Relaxed structures from a DFT study of atomic Cl adsorbed on Si-terminated C54-TiSi2(111) precovered with 7.3 Cl per nm²

They can include metastable forms and reference structures, such as a clean host or a free molecule. Learned potentials proposed many of the starting structures, and made any amorphous part.

A slab (Cl10Si48Ti24), relaxed in rev-vdW-DF2 with the first 30 atoms held:
82
Lattice="11.8869 0 0 -3.2621 11.4608 0 0 0 22.5" pbc="T T F"
Si 0.07 2.651 6
Si 6.014 2.651 6
Si 2.945 6.471 6
Si 8.889 6.471 6
Si -0.123 10.292 6
Si 5.82 10.292 6
Si 3.042 1.896 6.934
Si 8.986 1.896 6.934
Si -0.026 5.716 6.934
Si 5.917 5.716 6.934
Si 2.849 9.536 6.934
Si 8.792 9.536 6.934
Ti 5.072 0.384 7.256
Ti 11.016 0.384 7.256
Ti 2.004 4.204 7.256
Ti 7.947 4.204 7.256
Ti -1.065 8.024 7.256
Ti 4.879 8.024 7.256
Ti -0.968 3.448 8.19
Ti 4.975 3.448 8.19
Ti 1.907 7.269 8.19
Ti 7.85 7.269 8.19
Ti -1.162 11.089 8.19
Ti 4.782 11.089 8.19
Si 1.062 1.936 8.512
Si 7.005 1.936 8.512
Si 3.937 5.757 8.512
Si 9.88 5.757 8.512
Si 0.868 9.577 8.512
Si 6.812 9.577 8.512
Si 6.848 5.02 9.386
Si 3.804 8.843 9.446
Si 3.975 1.212 9.461
Si 9.923 1.184 9.455
Si 0.943 5.031 9.453
Si -2.118 8.837 9.457
Si 2.944 3.482 9.746
Si 8.834 3.453 9.715
Si -0.132 7.258 9.733
Si 5.79 7.278 9.713
Si 2.73 11.083 9.709
Si 8.65 11.079 9.713
Si 0.031 2.714 10.542
Si 8.748 6.501 10.489
Si 5.902 2.716 10.552
Si -0.257 10.323 10.586
Si 2.85 6.532 10.669
Si 5.717 10.327 10.663
Ti 7.917 1.185 11.045
Ti 4.904 5.029 11.019
Ti -1.1 4.987 11.053
Ti 1.775 8.841 11.052
Ti 7.724 8.772 11.071
Ti 2.04 1.173 11.223
Ti 4.923 0.341 11.906
Ti 4.724 8.013 11.944
Ti 10.859 0.317 11.992
Ti 7.841 4.134 12.008
Ti 1.949 4.2 12.011
Ti -1.117 8.024 11.972
Si 0.896 6.492 12.144
Si -2.257 10.259 12.085
Si 3.743 10.37 12.116
Si 9.901 2.715 12.224
Si 4.08 2.826 12.188
Si 6.78 6.499 12.192
Si 9.07 6.287 12.832
Si 0.328 2.326 12.898
Si 6.283 2.338 13.097
Si 0.425 9.593 13.236
Si 3.669 5.566 13.322
Si 6.41 9.37 13.305
Cl 3.108 0.379 13.593
Cl 3.559 7.61 14.111
Cl 6.377 11.459 14.103
Cl 9.073 3.46 14.27
Cl 1.14 3.546 14.501
Cl -1.726 7.209 14.463
Cl 6.344 1.477 15.036
Cl 4.556 4.79 15.068
Cl 7.063 8.556 15.133
Cl 0.954 9.348 15.245

A slab (Cl10Si48Ti24), relaxed in rev-vdW-DF2 with the first 30 atoms held:
82
Lattice="11.8869 0 0 -3.2621 11.4608 0 0 0 22.5" pbc="T T F"
Si 0.07 2.651 6
Si 6.014 2.651 6
Si 2.945 6.471 6
Si 8.889 6.471 6
Si -0.123 10.292 6
Si 5.82 10.292 6
Si 3.042 1.896 6.934
Si 8.986 1.896 6.934
Si -0.026 5.716 6.934
Si 5.917 5.716 6.934
Si 2.849 9.536 6.934
Si 8.792 9.536 6.934
Ti 5.072 0.384 7.256
Ti 11.016 0.384 7.256
Ti 2.004 4.204 7.256
Ti 7.947 4.204 7.256
Ti -1.065 8.024 7.256
Ti 4.879 8.024 7.256
Ti -0.968 3.448 8.19
Ti 4.975 3.448 8.19
Ti 1.907 7.269 8.19
Ti 7.85 7.269 8.19
Ti -1.162 11.089 8.19
Ti 4.782 11.089 8.19
Si 1.062 1.936 8.512
Si 7.005 1.936 8.512
Si 3.937 5.757 8.512
Si 9.88 5.757 8.512
Si 0.868 9.577 8.512
Si 6.812 9.577 8.512
Si 9.918 1.187 9.442
Si 6.866 5.031 9.399
Si 3.809 8.84 9.446
Si 3.969 1.202 9.466
Si 0.95 5.029 9.461
Si -2.122 8.838 9.453
Si 8.85 3.463 9.7
Si -0.128 7.253 9.743
Si 5.802 7.277 9.712
Si 2.735 11.079 9.709
Si 8.66 11.089 9.72
Si 2.953 3.48 9.76
Si 0.024 2.717 10.543
Si 5.886 2.708 10.551
Si 8.805 6.549 10.583
Si -0.265 10.316 10.592
Si 2.867 6.533 10.678
Si 5.709 10.34 10.668
Ti 7.904 1.185 11.042
Ti 4.935 5.045 11.038
Ti 1.777 8.841 11.049
Ti 7.712 8.802 11.032
Ti -1.091 4.987 11.086
Ti 2.025 1.167 11.244
Ti 4.919 0.336 11.893
Ti 10.879 0.317 11.982
Si 9.905 2.697 12.044
Ti 7.781 4.074 11.99
Ti 1.964 4.2 12.029
Ti -1.14 7.996 11.978
Ti 4.754 8.003 11.951
Si -2.254 10.248 12.097
Si 3.742 10.36 12.128
Si 4.113 2.829 12.212
Si 0.92 6.502 12.155
Si 6.924 6.536 12.188
Si 0.258 2.409 12.915
Si 9.16 5.969 13.043
Si 6.325 2.243 13.111
Si 0.417 9.581 13.218
Si 3.701 5.567 13.334
Si 6.435 9.379 13.3
Cl 3.118 0.377 13.6
Cl 9.678 0.004 14.107
Cl 3.606 7.611 14.123
Cl -1.792 7.341 14.426
Cl 1.183 3.545 14.526
Cl 8.59 4.362 14.532
Cl 6.498 1.594 15.114
Cl 4.572 4.778 15.081
Cl 7.041 8.555 15.141
Cl 0.96 9.328 15.228

A slab (Cl10Si48Ti24), relaxed in rev-vdW-DF2 with the first 30 atoms held:
82
Lattice="11.8869 0 0 -3.2621 11.4608 0 0 0 22.5" pbc="T T F"
Si 0.07 2.651 6
Si 6.014 2.651 6
Si 2.945 6.471 6
Si 8.889 6.471 6
Si -0.123 10.292 6
Si 5.82 10.292 6
Si 3.042 1.896 6.934
Si 8.986 1.896 6.934
Si -0.026 5.716 6.934
Si 5.917 5.716 6.934
Si 2.849 9.536 6.934
Si 8.792 9.536 6.934
Ti 5.072 0.384 7.256
Ti 11.016 0.384 7.256
Ti 2.004 4.204 7.256
Ti 7.947 4.204 7.256
Ti -1.065 8.024 7.256
Ti 4.879 8.024 7.256
Ti -0.968 3.448 8.19
Ti 4.975 3.448 8.19
Ti 1.907 7.269 8.19
Ti 7.85 7.269 8.19
Ti -1.162 11.089 8.19
Ti 4.782 11.089 8.19
Si 1.062 1.936 8.512
Si 7.005 1.936 8.512
Si 3.937 5.757 8.512
Si 9.88 5.757 8.512
Si 0.868 9.577 8.512
Si 6.812 9.577 8.512
Si 3.983 1.236 9.434
Si 0.939 5.04 9.449
Si 6.845 5.029 9.394
Si 9.897 1.201 9.453
Si -2.126 8.848 9.452
Si 3.78 8.833 9.457
Si 2.939 3.482 9.729
Si 8.824 3.469 9.729
Si -0.15 7.255 9.714
Si 5.796 7.281 9.714
Si 2.692 11.134 9.681
Si 8.655 11.096 9.748
Si 0.035 2.769 10.496
Si 8.748 6.519 10.487
Si 5.947 2.698 10.577
Si 2.811 6.492 10.645
Si 5.765 10.306 10.6
Si -0.236 10.358 10.56
Ti 4.893 5.004 11.044
Ti 1.714 8.795 11.046
Ti 2.018 1.184 11.097
Ti -1.111 5.007 11.052
Ti 7.808 8.81 11.13
Ti 8.008 1.141 11.194
Ti 4.665 7.933 11.919
Ti -1.106 8.049 11.925
Si 3.694 10.266 11.918
Ti 4.942 0.347 11.979
Ti 1.922 4.218 11.977
Ti 7.876 4.171 12.042
Ti 10.885 0.269 12.07
Si 0.854 6.479 12.145
Si 3.945 2.718 12.16
Si 9.963 2.763 12.206
Si 6.754 6.533 12.214
Si -2.1 10.345 12.343
Si 0.367 2.333 12.846
Si 9.039 6.383 12.835
Si 6.167 2.456 13.027
Si 0.248 9.984 13.11
Si 6.307 9.323 13.211
Si 3.578 5.601 13.313
Cl 8.938 0.235 13.589
Cl 3.375 7.664 14.051
Cl 9.097 3.481 14.267
Cl -2.924 11.168 14.328
Cl 5.74 0.77 14.451
Cl 1.121 3.493 14.504
Cl -1.768 7.3 14.463
Cl 4.496 4.875 15.068
Cl 6.653 8.93 15.229
Cl 0.475 9.655 15.185

A slab (Cl10Si48Ti24), relaxed in rev-vdW-DF2 with the first 30 atoms held:
82
Lattice="11.8869 0 0 -3.2621 11.4608 0 0 0 22.5" pbc="T T F"
Si 0.07 2.651 6
Si 6.014 2.651 6
Si 2.945 6.471 6
Si 8.889 6.471 6
Si -0.123 10.292 6
Si 5.82 10.292 6
Si 3.042 1.896 6.934
Si 8.986 1.896 6.934
Si -0.026 5.716 6.934
Si 5.917 5.716 6.934
Si 2.849 9.536 6.934
Si 8.792 9.536 6.934
Ti 5.072 0.384 7.256
Ti 11.016 0.384 7.256
Ti 2.004 4.204 7.256
Ti 7.947 4.204 7.256
Ti -1.065 8.024 7.256
Ti 4.879 8.024 7.256
Ti -0.968 3.448 8.19
Ti 4.975 3.448 8.19
Ti 1.907 7.269 8.19
Ti 7.85 7.269 8.19
Ti -1.162 11.089 8.19
Ti 4.782 11.089 8.19
Si 1.062 1.936 8.512
Si 7.005 1.936 8.512
Si 3.937 5.757 8.512
Si 9.88 5.757 8.512
Si 0.868 9.577 8.512
Si 6.812 9.577 8.512
Si 9.902 1.201 9.419
Si 6.908 5.021 9.43
Si 3.8 8.853 9.431
Si 3.965 1.227 9.455
Si 0.949 5.027 9.452
Si -2.143 8.817 9.474
Si 2.928 3.478 9.729
Si 8.886 3.466 9.719
Si -0.134 7.247 9.738
Si 5.794 7.238 9.71
Si 2.707 11.132 9.705
Si 8.643 11.108 9.713
Si -0.046 2.683 10.503
Si 5.732 10.352 10.54
Si 5.935 2.697 10.564
Si -0.232 10.33 10.584
Si 8.783 6.492 10.673
Si 2.856 6.551 10.681
Ti 4.892 5.012 10.977
Ti 1.795 8.858 11.036
Ti 7.968 1.163 11.109
Ti -1.045 4.981 11.111
Ti 7.67 8.782 11.063
Ti 2.025 1.153 11.186
Ti 7.804 4.165 11.885
Ti 4.783 7.998 11.931
Ti 4.96 0.32 12.033
Ti 10.905 0.339 11.987
Ti 1.986 4.242 12.008
Ti -1.232 7.928 11.973
Si 3.763 10.319 12.039
Si 4.06 2.816 12.13
Si -2.259 10.25 12.125
Si 9.837 2.7 12.23
Si 6.824 6.474 12.184
Si 0.919 6.555 12.198
Si 0.243 2.52 12.853
Si 6.277 2.448 13.059
Si 5.91 10.194 13.102
Si 0.401 9.445 13.198
Si 3.733 5.583 13.315
Si 9.388 5.49 13.369
Cl 2.999 0.387 13.492
Cl 3.717 7.622 14.125
Cl 9.423 7.581 14.113
Cl 8.748 10.923 14.162
Cl 6.08 0.75 14.476
Cl 1.353 3.443 14.485
Cl 4.617 4.762 15.051
Cl 10.085 4.681 15.181
Cl 0.814 9.251 15.235
Cl 5.754 10.092 15.21

A slab (Cl11Si48Ti24), relaxed in rev-vdW-DF2 with the first 30 atoms held:
83
Lattice="11.8869 0 0 -3.2621 11.4608 0 0 0 22.5" pbc="T T F"
Si 0.07 2.651 6
Si 6.014 2.651 6
Si 2.945 6.471 6
Si 8.889 6.471 6
Si -0.123 10.292 6
Si 5.82 10.292 6
Si 3.042 1.896 6.934
Si 8.986 1.896 6.934
Si -0.026 5.716 6.934
Si 5.917 5.716 6.934
Si 2.849 9.536 6.934
Si 8.792 9.536 6.934
Ti 5.072 0.384 7.256
Ti 11.016 0.384 7.256
Ti 2.004 4.204 7.256
Ti 7.947 4.204 7.256
Ti -1.065 8.024 7.256
Ti 4.879 8.024 7.256
Ti -0.968 3.448 8.19
Ti 4.975 3.448 8.19
Ti 1.907 7.269 8.19
Ti 7.85 7.269 8.19
Ti -1.162 11.089 8.19
Ti 4.782 11.089 8.19
Si 1.062 1.936 8.512
Si 7.005 1.936 8.512
Si 3.937 5.757 8.512
Si 9.88 5.757 8.512
Si 0.868 9.577 8.512
Si 6.812 9.577 8.512
Si 3.997 1.2 9.437
Si 9.923 1.205 9.393
Si 6.879 5.026 9.443
Si 0.949 5.029 9.455
Si -2.145 8.844 9.457
Si 3.781 8.859 9.475
Si 2.928 3.448 9.713
Si 8.863 3.453 9.716
Si -0.168 7.271 9.711
Si 5.801 7.267 9.708
Si 2.744 11.142 9.734
Si 8.652 11.101 9.73
Si -0.037 2.717 10.494
Si 2.795 6.515 10.585
Si 8.778 6.52 10.639
Si -0.189 10.316 10.565
Si 5.739 10.367 10.555
Si 5.979 2.71 10.771
Ti 1.982 1.143 11.048
Ti 4.842 5.02 11.038
Ti 8.002 1.201 11.095
Ti -1.108 4.968 11.062
Ti 7.74 8.825 11.064
Ti 1.843 8.843 11.274
Ti 7.861 4.233 11.936
Ti 4.735 7.968 11.91
Ti 4.944 0.326 11.98
Ti 10.934 0.271 12.046
Si 3.908 2.692 12.002
Ti 1.934 4.232 11.959
Ti -1.229 7.988 11.963
Si 0.789 6.463 12.1
Si 6.804 6.518 12.114
Si 3.914 10.452 12.149
Si 9.93 2.683 12.153
Si -2.086 10.388 12.268
Si 0.324 2.395 12.834
Si 6.104 9.92 13.105
Si 0.163 10.008 13.136
Si 3.522 5.752 13.218
Si 9.538 5.652 13.282
Si 7.49 1.585 13.572
Cl 2.935 7.984 13.599
Cl 9.327 7.737 14.009
Cl 6.998 3.654 14.202
Cl -3.074 11.102 14.302
Cl 5.509 0.86 14.366
Cl 1.375 3.365 14.451
Cl 6.118 8.992 15.015
Cl 10.272 4.926 15.107
Cl 8.686 1.104 15.224
Cl 4.183 5.443 15.174
Cl 0.274 9.579 15.204

A slab (Cl11Si48Ti24), relaxed in rev-vdW-DF2 with the first 30 atoms held:
83
Lattice="11.8869 0 0 -3.2621 11.4608 0 0 0 22.5" pbc="T T F"
Si 0.07 2.651 6
Si 6.014 2.651 6
Si 2.945 6.471 6
Si 8.889 6.471 6
Si -0.123 10.292 6
Si 5.82 10.292 6
Si 3.042 1.896 6.934
Si 8.986 1.896 6.934
Si -0.026 5.716 6.934
Si 5.917 5.716 6.934
Si 2.849 9.536 6.934
Si 8.792 9.536 6.934
Ti 5.072 0.384 7.256
Ti 11.016 0.384 7.256
Ti 2.004 4.204 7.256
Ti 7.947 4.204 7.256
Ti -1.065 8.024 7.256
Ti 4.879 8.024 7.256
Ti -0.968 3.448 8.19
Ti 4.975 3.448 8.19
Ti 1.907 7.269 8.19
Ti 7.85 7.269 8.19
Ti -1.162 11.089 8.19
Ti 4.782 11.089 8.19
Si 1.062 1.936 8.512
Si 7.005 1.936 8.512
Si 3.937 5.757 8.512
Si 9.88 5.757 8.512
Si 0.868 9.577 8.512
Si 6.812 9.577 8.512
Si 3.99 1.212 9.429
Si 9.934 1.166 9.418
Si 0.958 5.02 9.442
Si -2.139 8.831 9.439
Si 6.889 5.028 9.459
Si 3.773 8.852 9.469
Si 2.925 3.442 9.72
Si 8.883 3.446 9.706
Si -0.162 7.25 9.702
Si 5.8 7.297 9.701
Si 2.73 11.135 9.733
Si 8.654 11.071 9.71
Si -0.045 2.68 10.508
Si 2.803 6.534 10.596
Si -0.197 10.301 10.552
Si 5.953 2.752 10.717
Si 8.818 6.511 10.669
Si 5.759 10.338 10.712
Ti 7.969 1.234 11.044
Ti -1.066 4.959 11.037
Ti 4.816 5.04 11.04
Ti 7.756 8.785 11.026
Ti 1.993 1.119 11.064
Ti 1.825 8.82 11.275
Ti 7.905 4.203 11.918
Ti 4.722 7.991 11.873
Ti 4.87 0.327 11.973
Ti 10.94 0.334 11.987
Ti 1.945 4.213 11.971
Si 6.804 6.412 12.039
Ti -1.212 7.944 11.958
Si 3.947 2.694 12.062
Si 0.828 6.444 12.089
Si 9.925 2.684 12.185
Si -2.156 10.295 12.243
Si 3.825 10.447 12.168
Si 0.356 2.373 12.843
Si 6.805 1.714 13.137
Si 0.099 9.999 13.115
Si 3.528 5.777 13.213
Si 9.604 5.471 13.328
Si 8.813 0.076 13.41
Cl 6.646 8.149 13.501
Cl 2.952 8.012 13.625
Cl 6.891 3.546 14.219
Cl 9.702 7.518 14.157
Cl 8.633 10.838 14.19
Cl 1.437 3.367 14.446
Cl 5.495 0.609 14.471
Cl 10.267 4.591 15.124
Cl 4.205 5.487 15.173
Cl 0.207 9.668 15.207
Cl 8.85 0.57 15.47

A slab (Cl11Si48Ti24), relaxed in rev-vdW-DF2 with the first 30 atoms held:
83
Lattice="11.8869 0 0 -3.2621 11.4608 0 0 0 22.5" pbc="T T F"
Si 0.07 2.651 6
Si 6.014 2.651 6
Si 2.945 6.471 6
Si 8.889 6.471 6
Si -0.123 10.292 6
Si 5.82 10.292 6
Si 3.042 1.896 6.934
Si 8.986 1.896 6.934
Si -0.026 5.716 6.934
Si 5.917 5.716 6.934
Si 2.849 9.536 6.934
Si 8.792 9.536 6.934
Ti 5.072 0.384 7.256
Ti 11.016 0.384 7.256
Ti 2.004 4.204 7.256
Ti 7.947 4.204 7.256
Ti -1.065 8.024 7.256
Ti 4.879 8.024 7.256
Ti -0.968 3.448 8.19
Ti 4.975 3.448 8.19
Ti 1.907 7.269 8.19
Ti 7.85 7.269 8.19
Ti -1.162 11.089 8.19
Ti 4.782 11.089 8.19
Si 1.062 1.936 8.512
Si 7.005 1.936 8.512
Si 3.937 5.757 8.512
Si 9.88 5.757 8.512
Si 0.868 9.577 8.512
Si 6.812 9.577 8.512
Si 9.949 1.213 9.445
Si 0.937 5.063 9.427
Si 3.778 8.85 9.418
Si 4 1.183 9.459
Si 6.847 5.025 9.466
Si -2.16 8.846 9.463
Si 2.885 3.458 9.697
Si 8.846 3.453 9.711
Si -0.159 7.331 9.723
Si 5.768 7.308 9.708
Si 2.751 11.093 9.726
Si 8.658 11.101 9.706
Si -0.066 2.701 10.497
Si 5.715 10.362 10.498
Si 5.866 2.648 10.575
Si 2.886 6.504 10.56
Si 8.816 6.49 10.603
Si -0.146 10.293 10.753
Ti 1.948 1.183 10.994
Ti 7.953 1.205 11.082
Ti -1.029 5.026 11.087
Ti 4.872 4.956 11.21
Ti 1.908 8.779 11.223
Ti 7.765 8.814 11.155
Ti 4.953 0.385 11.895
Ti 10.961 0.484 11.94
Ti 1.942 4.228 11.946
Ti 7.67 4.159 11.875
Ti -1.237 7.941 12.025
Ti 4.814 8.017 11.995
Si -2.193 10.461 12.003
Si 0.879 6.497 12.081
Si 6.844 6.555 12.11
Si 3.845 2.603 12.156
Si 3.764 10.403 12.214
Si 9.663 2.762 12.305
Si 0.068 2.804 12.849
Si 6.041 10.196 12.848
Si 3.017 6.424 13.131
Si 6.516 1.874 13.227
Si 9.442 5.259 13.226
Cl 8.701 8.091 13.465
Cl 5.946 4.097 13.627
Si 1.44 9.402 13.655
Cl 2.925 3.132 14.14
Cl 0.467 11.339 14.075
Cl 5.82 7.251 14.18
Cl -0.249 8.229 14.472
Cl 7.102 11.225 14.464
Cl 7.222 1.576 15.169
Cl 2.854 6.224 15.226
Cl 9.865 5.254 15.265
Cl 2.756 9.516 15.278

A slab (Cl11Si48Ti24), relaxed in rev-vdW-DF2 with the first 30 atoms held:
83
Lattice="11.8869 0 0 -3.2621 11.4608 0 0 0 22.5" pbc="T T F"
Si 0.07 2.651 6
Si 6.014 2.651 6
Si 2.945 6.471 6
Si 8.889 6.471 6
Si -0.123 10.292 6
Si 5.82 10.292 6
Si 3.042 1.896 6.934
Si 8.986 1.896 6.934
Si -0.026 5.716 6.934
Si 5.917 5.716 6.934
Si 2.849 9.536 6.934
Si 8.792 9.536 6.934
Ti 5.072 0.384 7.256
Ti 11.016 0.384 7.256
Ti 2.004 4.204 7.256
Ti 7.947 4.204 7.256
Ti -1.065 8.024 7.256
Ti 4.879 8.024 7.256
Ti -0.968 3.448 8.19
Ti 4.975 3.448 8.19
Ti 1.907 7.269 8.19
Ti 7.85 7.269 8.19
Ti -1.162 11.089 8.19
Ti 4.782 11.089 8.19
Si 1.062 1.936 8.512
Si 7.005 1.936 8.512
Si 3.937 5.757 8.512
Si 9.88 5.757 8.512
Si 0.868 9.577 8.512
Si 6.812 9.577 8.512
Si 9.952 1.219 9.44
Si 0.905 5.052 9.445
Si -2.136 8.85 9.437
Si 3.778 8.837 9.42
Si 3.998 1.185 9.475
Si 6.854 5.031 9.468
Si 2.881 3.463 9.704
Si 8.859 3.462 9.706
Si -0.142 7.324 9.735
Si 5.781 7.285 9.724
Si 2.751 11.084 9.73
Si 8.663 11.085 9.708
Si 8.82 6.528 10.549
Si 5.693 10.368 10.486
Si -0.06 2.708 10.557
Si 5.908 2.671 10.58
Si 2.883 6.49 10.569
Si -0.169 10.291 10.755
Ti 1.932 1.151 11.042
Ti 7.728 8.829 11.021
Ti 7.96 1.192 11.085
Ti -1.066 5.004 11.162
Ti 4.945 4.994 11.234
Ti 1.901 8.772 11.232
Ti 4.97 0.388 11.906
Ti 10.969 0.474 11.928
Ti 7.759 4.191 11.905
Ti 1.897 4.172 11.97
Ti -1.229 7.95 12.002
Ti 4.86 8 12.007
Si -2.249 10.332 12.045
Si 3.876 2.626 12.113
Si 0.891 6.486 12.126
Si 9.8 2.725 12.163
Si 3.781 10.38 12.229
Si 7.017 6.664 12.272
Si 6.08 10.145 12.82
Si 0.082 2.701 13.128
Si 9.229 6.073 13.132
Si 3.067 6.393 13.128
Si 6.571 1.86 13.219
Cl 6.001 4.133 13.593
Si 1.326 9.416 13.652
Cl 0.442 11.407 14.05
Cl 2.979 3.162 14.104
Cl 5.987 7.333 14.255
Cl -0.533 8.372 14.4
Cl 7.099 11.155 14.436
Cl 7.232 1.582 15.175
Cl -0.085 2.738 15.229
Cl 9.324 5.532 15.161
Cl 2.975 6.201 15.223
Cl 2.548 9.451 15.343

A slab (Cl11Si48Ti24), relaxed in rev-vdW-DF2 with the first 30 atoms held:
83
Lattice="11.8869 0 0 -3.2621 11.4608 0 0 0 22.5" pbc="T T F"
Si 0.07 2.651 6
Si 6.014 2.651 6
Si 2.945 6.471 6
Si 8.889 6.471 6
Si -0.123 10.292 6
Si 5.82 10.292 6
Si 3.042 1.896 6.934
Si 8.986 1.896 6.934
Si -0.026 5.716 6.934
Si 5.917 5.716 6.934
Si 2.849 9.536 6.934
Si 8.792 9.536 6.934
Ti 5.072 0.384 7.256
Ti 11.016 0.384 7.256
Ti 2.004 4.204 7.256
Ti 7.947 4.204 7.256
Ti -1.065 8.024 7.256
Ti 4.879 8.024 7.256
Ti -0.968 3.448 8.19
Ti 4.975 3.448 8.19
Ti 1.907 7.269 8.19
Ti 7.85 7.269 8.19
Ti -1.162 11.089 8.19
Ti 4.782 11.089 8.19
Si 1.062 1.936 8.512
Si 7.005 1.936 8.512
Si 3.937 5.757 8.512
Si 9.88 5.757 8.512
Si 0.868 9.577 8.512
Si 6.812 9.577 8.512
Si 9.895 1.198 9.412
Si 0.941 5.037 9.429
Si -2.113 8.831 9.448
Si 3.802 8.871 9.426
Si 3.987 1.193 9.45
Si 6.854 5.013 9.475
Si 2.898 3.464 9.676
Si 8.875 3.479 9.729
Si -0.122 7.28 9.728
Si 5.753 7.285 9.696
Si 2.736 11.111 9.728
Si 8.614 11.087 9.686
Si -0.083 2.693 10.48
Si 5.896 2.664 10.577
Si 2.853 6.522 10.569
Si -0.194 10.323 10.643
Si 5.699 10.341 10.604
Si 8.885 6.529 10.66
Ti 1.92 1.143 11.015
Ti 7.758 8.827 10.983
Ti -0.99 4.989 11.112
Ti 1.846 8.823 11.095
Ti 7.954 1.195 11.152
Ti 4.876 4.978 11.197
Ti 4.871 0.349 11.934
Ti 7.773 4.147 11.936
Ti 1.923 4.223 11.922
Ti 10.929 0.329 11.975
Si 3.87 2.654 11.969
Si 6.873 6.571 12.034
Ti -1.186 7.936 11.99
Ti 4.81 8.065 11.961
Si 9.848 2.705 12.215
Si 0.951 6.537 12.228
Si -2.203 10.269 12.164
Si 3.68 10.346 12.206
Si 0.257 2.488 12.824
Si 3.224 6.287 13.103
Si 6.446 1.887 13.232
Si 5.778 10.557 13.22
Si 9.506 5.415 13.334
Si 0.471 9.398 13.305
Cl 5.908 4.171 13.552
Cl 3.55 0.049 14.011
Cl 6.281 7.473 13.995
Cl 9.567 7.503 14.129
Cl -3.037 10.907 14.165
Cl 1.485 3.392 14.399
Cl 10.184 4.575 15.147
Cl 1.221 8.713 15.135
Cl 3.432 6.005 15.184
Cl 6.882 1.684 15.256
Cl 5.692 10.477 15.321

A slab (Cl10Si48Ti24), relaxed in rev-vdW-DF2 with the first 30 atoms held:
82
Lattice="11.8869 0 0 -3.2621 11.4608 0 0 0 22.5" pbc="T T F"
Si 0.07 2.651 6
Si 6.014 2.651 6
Si 2.945 6.471 6
Si 8.889 6.471 6
Si -0.123 10.292 6
Si 5.82 10.292 6
Si 3.042 1.896 6.934
Si 8.986 1.896 6.934
Si -0.026 5.716 6.934
Si 5.917 5.716 6.934
Si 2.849 9.536 6.934
Si 8.792 9.536 6.934
Ti 5.072 0.384 7.256
Ti 11.016 0.384 7.256
Ti 2.004 4.204 7.256
Ti 7.947 4.204 7.256
Ti -1.065 8.024 7.256
Ti 4.879 8.024 7.256
Ti -0.968 3.448 8.19
Ti 4.975 3.448 8.19
Ti 1.907 7.269 8.19
Ti 7.85 7.269 8.19
Ti -1.162 11.089 8.19
Ti 4.782 11.089 8.19
Si 1.062 1.936 8.512
Si 7.005 1.936 8.512
Si 3.937 5.757 8.512
Si 9.88 5.757 8.512
Si 0.868 9.577 8.512
Si 6.812 9.577 8.512
Si 3.986 1.21 9.43
Si 9.921 1.17 9.424
Si 0.934 5.013 9.416
Si -2.138 8.826 9.432
Si 6.872 5.026 9.475
Si 3.8 8.864 9.451
Si 2.908 3.444 9.711
Si 8.889 3.457 9.719
Si -0.152 7.255 9.701
Si 5.797 7.306 9.734
Si 2.722 11.119 9.729
Si 8.647 11.07 9.709
Si -0.073 2.667 10.492
Si 2.822 6.587 10.519
Si -0.236 10.318 10.543
Si 5.947 2.734 10.72
Si 8.843 6.492 10.673
Si 5.748 10.335 10.709
Ti 7.76 8.776 11.026
Ti 1.971 1.13 11.052
Ti 7.943 1.198 11.079
Ti -1.007 4.971 11.077
Ti 4.785 5.014 11.069
Ti 1.77 8.846 11.116
Ti 7.897 4.184 11.927
Ti -1.199 7.948 11.939
Ti 4.844 0.302 11.958
Ti 10.944 0.336 11.991
Si 3.916 2.67 12.036
Ti 1.96 4.22 11.979
Si 6.814 6.392 12.005
Ti 4.822 8.069 11.982
Si 9.899 2.687 12.205
Si 0.888 6.541 12.168
Si 3.746 10.339 12.192
Si -2.131 10.305 12.252
Si 0.328 2.432 12.83
Si 3.188 6.252 12.86
Si 6.784 1.708 13.149
Si 0.156 9.918 13.094
Si 9.595 5.428 13.348
Cl 6.868 8.248 13.396
Si 5.538 11.45 13.362
Cl 6.777 3.561 14.218
Cl -2.11 7.475 14.171
Cl 8.696 10.89 14.207
Cl 1.487 3.432 14.434
Cl 5.452 0.612 14.455
Cl 3.912 7.442 14.504
Cl 10.229 4.53 15.153
Cl 0.388 9.509 15.161
Cl 8.778 0.366 15.447
